Relaxed surfaces of TaN2Be (P63mc)

Miller indices refer to the conventional cell with roughly a = 2.9 Å, c = 9.7 Å. A slab's termination, or an adsorbate's site, needn't be the most stable one. Unless it was free, the lattice is the bulk crystal's, which may come from another functional.

A (10-10) slab (10 Be, 20 N and 10 Ta atoms, net moment 1.9 μB), relaxed in r2SCAN:
40
Lattice="2.9565 0 0 0 10.0305 0 0 0 27.702" pbc="T T F"
Ta 0 9.829 7.656
N 1.478 8.537 8.136
N 1.478 1.157 8.243
Be 1.478 7.092 8.879
N 0 3.614 8.954
Be 0 1.982 9.07
N 0 6.287 9.396
Ta 1.478 4.63 9.693
Ta 1.478 9.871 10.072
N 0 1.341 10.791
N 0 8.715 10.903
Be 0 7.077 11.038
N 1.478 3.828 11.499
Be 1.478 2.116 11.655
N 1.478 6.434 11.909
Ta 0 9.986 12.55
Ta 0 4.987 12.574
N 1.478 1.417 13.351
Be 1.478 7.179 13.513
N 1.478 8.832 13.533
Be 0 2.164 14.189
N 0 3.817 14.168
N 0 6.432 14.351
Ta 1.478 10.003 15.128
Ta 1.478 4.97 15.152
N 0 1.419 15.793
Be 0 7.131 16.047
N 0 8.843 16.203
Be 1.478 2.061 16.664
N 1.478 3.7 16.799
N 1.478 6.357 16.911
Ta 0 4.856 17.63
Ta 0 9.645 18.009
N 1.478 1.272 18.306
Be 1.478 6.997 18.632
N 1.478 8.629 18.748
Be 0 2.077 18.823
N 0 6.173 19.459
N 0 3.522 19.565
Ta 1.478 4.814 20.046

A (10-10) slab (10 Be, 20 N and 10 Ta atoms, net moment 2 μB), relaxed in r2SCAN:
40
Lattice="2.9565 0 0 0 10.0305 0 0 0 26.8485" pbc="T T F"
N 0 3.336 7.002
Be 0 1.901 7.541
Ta 1.478 4.407 7.825
N 0 5.757 8.156
Ta 1.478 9.818 8.462
N 0 8.601 8.873
N 0 1.284 9.086
Be 0 6.999 9.176
N 1.478 3.737 9.716
Be 1.478 2.103 9.985
N 1.478 6.393 10.397
Ta 0 4.977 10.611
Ta 0 10.004 10.903
N 1.478 1.483 11.604
N 1.478 8.872 11.779
Be 1.478 7.228 11.922
N 0 3.998 12.325
Be 0 2.294 12.473
N 0 6.606 12.801
Ta 1.478 0.104 13.379
Ta 1.478 5.119 13.47
N 0 1.591 14.047
Be 0 7.309 14.375
N 0 9.013 14.523
Be 1.478 2.212 14.927
N 1.478 3.857 15.069
N 1.478 6.498 15.244
Ta 0 4.989 15.946
Ta 0 9.992 16.237
N 1.478 1.378 16.452
Be 1.478 7.119 16.864
N 1.478 8.753 17.132
Be 0 1.984 17.673
N 0 6.3 17.762
N 0 3.586 17.976
Ta 1.478 4.802 18.387
N 0 0.742 18.692
Ta 1.478 9.422 19.023
Be 0 6.916 19.308
N 0 8.351 19.847

A (0001) slab (8 Be, 16 N and 8 Ta atoms, net moment 4.4 μB), relaxed in r2SCAN with the first 20 atoms held:
32
Lattice="2.9565 0 0 0 5.1208 0 0 0 34.9611" pbc="T T F"
N 0 1.707 11.707
N 1.478 4.267 11.707
Be 1.478 0.853 12.465
Be 0 3.414 12.465
N 1.478 0.853 14.103
N 0 3.414 14.103
Ta 0 0 15.278
Ta 1.478 2.56 15.278
N 1.478 0.853 16.722
N 0 3.414 16.722
Be 0 1.707 17.481
Be 1.478 4.267 17.481
N 0 1.707 19.119
N 1.478 4.267 19.119
Ta 0 0 20.293
Ta 1.478 2.56 20.293
N 0 1.707 21.737
N 1.478 4.267 21.737
Be 1.478 0.853 22.496
Be 0 3.414 22.496
Be 1.478 0.826 8.477
N 0 1.602 8.906
N 1.478 4.409 9.07
Ta 1.478 2.642 10.226
Ta 0 5.086 10.342
N 0 3.454 24.089
N 1.478 0.805 24.191
Ta 1.478 2.574 25.186
Ta 0 5.047 25.468
N 0 3.28 26.557
N 1.478 0.992 26.756
Be 0 1.798 27.191

A (10-11) slab (10 Be, 20 N and 10 Ta atoms, net moment 2.6 μB), relaxed in r2SCAN with the first 13 atoms held:
40
Lattice="2.9565 0 0 1.4782 10.3522 0 0 0 27.3606" pbc="T T F"
N 2.956 7.604 11.764
N 1.478 5.071 11.998
N 2.956 10.141 12.412
Ta 2.956 3.461 12.468
Be 2.956 0.313 13.426
Ta 2.956 8.32 13.709
N 2.956 1.9 13.831
Be 1.478 5.384 13.84
N 1.478 6.971 14.245
N 2.956 4.437 14.479
Ta 1.478 2.828 14.949
N 1.478 9.508 14.893
Be 2.956 10.032 15.907
N 1.478 0.867 7.613
Be 2.956 1.628 7.84
N 2.956 3.158 8.632
Ta 2.956 9.797 8.858
N 1.478 8.322 9.099
Be 1.478 6.654 9.303
Ta 1.478 3.962 9.615
N 2.956 5.708 9.617
N 2.956 0.356 10.109
Be 1.478 0.977 10.997
N 1.478 2.636 11.176
Ta 1.478 8.923 11.24
Be 2.956 5.962 11.377
Ta 1.478 7.712 16.163
N 1.478 1.242 16.341
Be 2.956 4.722 16.257
N 2.956 6.312 16.746
N 1.478 3.816 16.984
Ta 2.956 2.214 17.376
N 2.956 8.87 17.441
Be 1.478 9.462 18.181
Ta 2.956 6.846 18.619
Be 1.478 4.16 18.806
N 2.956 0.522 19.055
N 1.478 5.796 19.248
N 2.956 3.174 19.424
Ta 1.478 1.707 19.74

A (20-21) slab (18 Be, 36 N and 18 Ta atoms, net moment 4.1 μB), relaxed in r2SCAN with the first 27 atoms held:
72
Lattice="2.9565 0 0 1.4782 20.2238 0 0 0 27.2045" pbc="T T F"
N 1.478 5.731 11.471
Ta 1.478 19.44 11.5
Be 2.956 16.542 11.991
Ta 2.956 4.191 12.135
Be 1.478 11.459 12.202
N 2.956 18.167 12.198
N 1.478 13.084 12.41
N 1.478 0.54 12.53
N 1.478 15.681 12.741
Ta 2.956 9.166 12.77
Be 1.478 6.268 13.261
Ta 2.956 14.141 13.405
Be 2.956 1.185 13.472
N 1.478 7.893 13.468
N 2.956 2.81 13.68
N 1.478 10.49 13.799
N 2.956 5.407 14.011
Ta 2.956 19.116 14.04
Be 1.478 16.218 14.53
Ta 1.478 3.867 14.675
Be 2.956 11.135 14.742
N 1.478 17.843 14.738
N 2.956 12.76 14.95
N 2.956 0.216 15.069
Ta 1.478 8.842 15.31
N 2.956 15.357 15.281
Be 2.956 5.944 15.8
N 1.478 0.972 7.579
Be 2.956 1.751 7.706
Ta 2.956 9.782 7.925
N 1.478 8.421 8.188
N 2.956 3.347 8.323
Be 1.478 6.826 8.639
N 1.478 11.036 8.714
N 2.956 5.968 9.039
Ta 2.956 19.98 9.025
Ta 1.478 4.246 9.216
N 1.478 18.565 9.446
Be 2.956 11.759 9.691
N 2.956 13.394 9.897
Be 1.478 16.943 9.86
N 2.956 0.831 10.154
Ta 1.478 9.431 10.299
N 2.956 16.083 10.309
Ta 1.478 14.379 10.703
Be 2.956 6.497 10.757
N 1.478 3.199 10.947
N 2.956 8.164 10.92
Be 1.478 1.542 10.959
N 2.956 10.804 11.239
Ta 1.478 13.828 15.884
Be 1.478 0.85 15.986
N 2.956 7.553 16.069
N 1.478 2.491 16.228
N 2.956 10.169 16.398
N 1.478 5.118 16.581
Ta 1.478 18.669 16.689
Be 2.956 15.919 17.049
Be 1.478 10.831 17.078
Ta 2.956 3.574 17.155
N 2.956 17.528 17.258
N 2.956 20.214 17.507
N 1.478 12.341 17.744
N 1.478 15 17.8
Ta 2.956 8.327 17.867
Be 2.956 0.661 18.126
Ta 2.956 13.6 18.287
Be 1.478 5.671 18.368
N 1.478 7.351 18.608
N 2.956 2.092 18.98
N 2.956 4.761 19.085
Ta 1.478 3.332 19.554
